Relaxed structures: Sr2SnI6

Biaxial strain was applied to Sr2SnI6 in the (001) plane. Positive strain is tensile. Indices refer to the conventional cell of the ordered crystal (C2/m). The atoms and the rest of the lattice relaxed, so that the only stress is the imposed one.

Sr2SnI6 (C2/m), relaxed in r2SCAN+D3(BJ) (our DFT code):
{"group": "C2/m", "cell": {"a": 19.458, "b": 4.678, "c": 8.884, "beta": 98.26}, "sites": [["I", "4i", 0.0038, 0.5, 0.7536], ["I", "4i", 0.1641, 0, 0.585], ["I", "4i", 0.1655, 0, 0.0699], ["Sn", "2a", 0, 0, 0], ["Sr", "4i", 0.1659, 0.5, 0.3279]]}

Sr2SnI6 (C2/m), relaxed in HSE06+D3(BJ) (our DFT code):
{"group": "C2/m", "cell": {"a": 19.01, "b": 4.606, "c": 8.658, "beta": 97.28}, "sites": [["I", "4i", 0.005, 0.5, 0.7487], ["I", "4i", 0.1621, 0, 0.5877], ["I", "4i", 0.1673, 0, 0.0638], ["Sn", "2a", 0, 0, 0], ["Sr", "4i", 0.1664, 0.5, 0.3262]]}

Sr2SnI6 (C2/m), relaxed in LDA (SIESTA):
{"group": "C2/m", "cell": {"a": 18.763, "b": 4.555, "c": 8.546, "beta": 97.1}, "sites": [["I", "4i", 0.005, 0.5, 0.744], ["I", "4i", 0.1606, 0, 0.5869], ["I", "4i", 0.169, 0, 0.0601], ["Sn", "2a", 0, 0, 0], ["Sr", "4i", 0.1674, 0.5, 0.3244]]}

Sr2SnI6 (C2/m), -1.5% biaxial strain in the (001) plane, relaxed in r2SCAN+D3(BJ) (our DFT code):
{"group": "C2/m", "cell": {"a": 19.167, "b": 4.608, "c": 9.019, "beta": 98.17}, "sites": [["I", "4i", 0.0056, 0.5, 0.7554], ["I", "4i", 0.162, 0, 0.583], ["I", "4i", 0.1675, 0, 0.0714], ["Sn", "2a", 0, 0, 0], ["Sr", "4i", 0.1661, 0.5, 0.3276]]}

Sr2SnI6 (C2/m), -1.5% biaxial strain in the (001) plane, relaxed in rVV10 (our DFT code):
{"group": "C2/m", "cell": {"a": 19.04, "b": 4.621, "c": 8.932, "beta": 97.32}, "sites": [["I", "4i", 0.0068, 0.5, 0.7474], ["I", "4i", 0.1604, 0, 0.5865], ["I", "4i", 0.1702, 0, 0.0673], ["Sn", "2a", 0, 0, 0], ["Sr", "4i", 0.1665, 0.5, 0.3272]]}

Sr2SnI6 (C2/m), -1.5% biaxial strain in the (001) plane, relaxed in HSE06+D3(BJ) (our DFT code):
{"group": "C2/m", "cell": {"a": 18.727, "b": 4.537, "c": 8.78, "beta": 97.26}, "sites": [["I", "4i", 0.0064, 0.5, 0.7502], ["I", "4i", 0.1601, 0, 0.5856], ["I", "4i", 0.1691, 0, 0.0647], ["Sn", "2a", 0, 0, 0], ["Sr", "4i", 0.1668, 0.5, 0.3257]]}

Sr2SnI6 (C2/m), -1.5% biaxial strain in the (001) plane, relaxed in LDA (SIESTA):
{"group": "C2/m", "cell": {"a": 18.497, "b": 4.488, "c": 8.676, "beta": 97.18}, "sites": [["I", "4i", 0.0066, 0.5, 0.7458], ["I", "4i", 0.1587, 0, 0.5849], ["I", "4i", 0.1706, 0, 0.0615], ["Sn", "2a", 0, 0, 0], ["Sr", "4i", 0.1677, 0.5, 0.3242]]}

Sr2SnI6 (C2/m), +1.5% biaxial strain in the (001) plane, relaxed in r2SCAN+D3(BJ) (our DFT code):
{"group": "C2/m", "cell": {"a": 19.751, "b": 4.749, "c": 8.79, "beta": 98.68}, "sites": [["I", "4i", 0.0024, 0.5, 0.7529], ["I", "4i", 0.1637, 0, 0.0701], ["I", "4i", 0.1661, 0, 0.5865], ["Sn", "2a", 0, 0, 0], ["Sr", "4i", 0.1655, 0.5, 0.3286]]}

Sr2SnI6 (C2/m), +1.5% biaxial strain in the (001) plane, relaxed in rVV10 (our DFT code):
{"group": "C2/m", "cell": {"a": 19.62, "b": 4.762, "c": 8.696, "beta": 97.55}, "sites": [["I", "4i", 0.0037, 0.5, 0.7446], ["I", "4i", 0.1641, 0, 0.5897], ["I", "4i", 0.1667, 0, 0.0656], ["Sn", "2a", 0, 0, 0], ["Sr", "4i", 0.166, 0.5, 0.328]]}

Sr2SnI6 (C2/m), +1.5% biaxial strain in the (001) plane, relaxed in HSE06+D3(BJ) (our DFT code):
{"group": "C2/m", "cell": {"a": 19.297, "b": 4.676, "c": 8.568, "beta": 97.59}, "sites": [["I", "4i", 0.0039, 0.5, 0.7482], ["I", "4i", 0.1641, 0, 0.5896], ["I", "4i", 0.1656, 0, 0.0648], ["Sn", "2a", 0, 0, 0], ["Sr", "4i", 0.1658, 0.5, 0.3276]]}

Sr2SnI6 (C2/m), +1.5% biaxial strain in the (001) plane, relaxed in LDA (SIESTA):
{"group": "C2/m", "cell": {"a": 19.06, "b": 4.625, "c": 8.449, "beta": 97.45}, "sites": [["I", "4i", 0.0041, 0.5, 0.7435], ["I", "4i", 0.1631, 0, 0.5901], ["I", "4i", 0.1672, 0, 0.0621], ["Sn", "2a", 0, 0, 0], ["Sr", "4i", 0.1664, 0.5, 0.3266]]}

Sr2SnI6 (C2/m), +3% biaxial strain in the (001) plane, relaxed in r2SCAN+D3(BJ) (our DFT code):
{"group": "C2/m", "cell": {"a": 20.042, "b": 4.819, "c": 8.714, "beta": 99.31}, "sites": [["I", "4i", 0.0011, 0.5, 0.7528], ["I", "4i", 0.1617, 0, 0.0711], ["I", "4i", 0.1681, 0, 0.5878], ["Sn", "2a", 0, 0, 0], ["Sr", "4i", 0.1651, 0.5, 0.3297]]}

Sr2SnI6 (C2/m), +3% biaxial strain in the (001) plane, relaxed in rVV10 (our DFT code):
{"group": "C2/m", "cell": {"a": 19.908, "b": 4.832, "c": 8.619, "beta": 98.09}, "sites": [["I", "4i", 0.0025, 0.5, 0.7446], ["I", "4i", 0.1649, 0, 0.0669], ["I", "4i", 0.1661, 0, 0.591], ["Sn", "2a", 0, 0, 0], ["Sr", "4i", 0.1655, 0.5, 0.3292]]}

Sr2SnI6 (C2/m), +3% biaxial strain in the (001) plane, relaxed in HSE06+D3(BJ) (our DFT code):
{"group": "C2/m", "cell": {"a": 19.58, "b": 4.745, "c": 8.494, "beta": 98.14}, "sites": [["I", "4i", 0.0029, 0.5, 0.7482], ["I", "4i", 0.1639, 0, 0.0667], ["I", "4i", 0.1662, 0, 0.5915], ["Sn", "2a", 0, 0, 0], ["Sr", "4i", 0.1651, 0.5, 0.3293]]}

Sr2SnI6 (C2/m), +3% biaxial strain in the (001) plane, relaxed in LDA (SIESTA):
{"group": "C2/m", "cell": {"a": 19.339, "b": 4.693, "c": 8.376, "beta": 98.11}, "sites": [["I", "4i", 0.0034, 0.5, 0.7439], ["I", "4i", 0.1653, 0, 0.0654], ["I", "4i", 0.1655, 0, 0.5931], ["Sn", "2a", 0, 0, 0], ["Sr", "4i", 0.1654, 0.5, 0.3294]]}

Sr2SnI6 (C2/m), +3% biaxial strain in the (001) plane, other dimensions held, relaxed in r2SCAN+D3(BJ) (our DFT code):
{"group": "C2/m", "cell": {"a": 20.042, "b": 4.819, "c": 8.888, "beta": 98.48}, "sites": [["I", "4i", 0.0009, 0.5, 0.7565], ["I", "4i", 0.1617, 0, 0.0737], ["I", "4i", 0.168, 0, 0.5839], ["Sn", "2a", 0, 0, 0], ["Sr", "4i", 0.1653, 0.5, 0.3291]]}

Sr2SnI6 (C2/m), +3% biaxial strain in the (001) plane, other dimensions held, relaxed in rVV10 (our DFT code):
{"group": "C2/m", "cell": {"a": 19.91, "b": 4.832, "c": 8.8, "beta": 97.5}, "sites": [["I", "4i", 0.0023, 0.5, 0.7482], ["I", "4i", 0.1649, 0, 0.0694], ["I", "4i", 0.1659, 0, 0.5876], ["Sn", "2a", 0, 0, 0], ["Sr", "4i", 0.1657, 0.5, 0.3288]]}

Sr2SnI6 (C2/m), +3% biaxial strain in the (001) plane, other dimensions held, relaxed in HSE06+D3(BJ) (our DFT code):
{"group": "C2/m", "cell": {"a": 19.582, "b": 4.745, "c": 8.666, "beta": 97.54}, "sites": [["I", "4i", 0.0027, 0.5, 0.7517], ["I", "4i", 0.1638, 0, 0.0688], ["I", "4i", 0.166, 0, 0.5879], ["Sn", "2a", 0, 0, 0], ["Sr", "4i", 0.1654, 0.5, 0.3286]]}

Sr2SnI6 (C2/m), +3% biaxial strain in the (001) plane, other dimensions held, relaxed in LDA (SIESTA):
{"group": "C2/m", "cell": {"a": 19.342, "b": 4.693, "c": 8.554, "beta": 97.29}, "sites": [["I", "4i", 0.0029, 0.5, 0.7476], ["I", "4i", 0.1652, 0, 0.0669], ["I", "4i", 0.1653, 0, 0.5886], ["Sn", "2a", 0, 0, 0], ["Sr", "4i", 0.1659, 0.5, 0.3281]]}
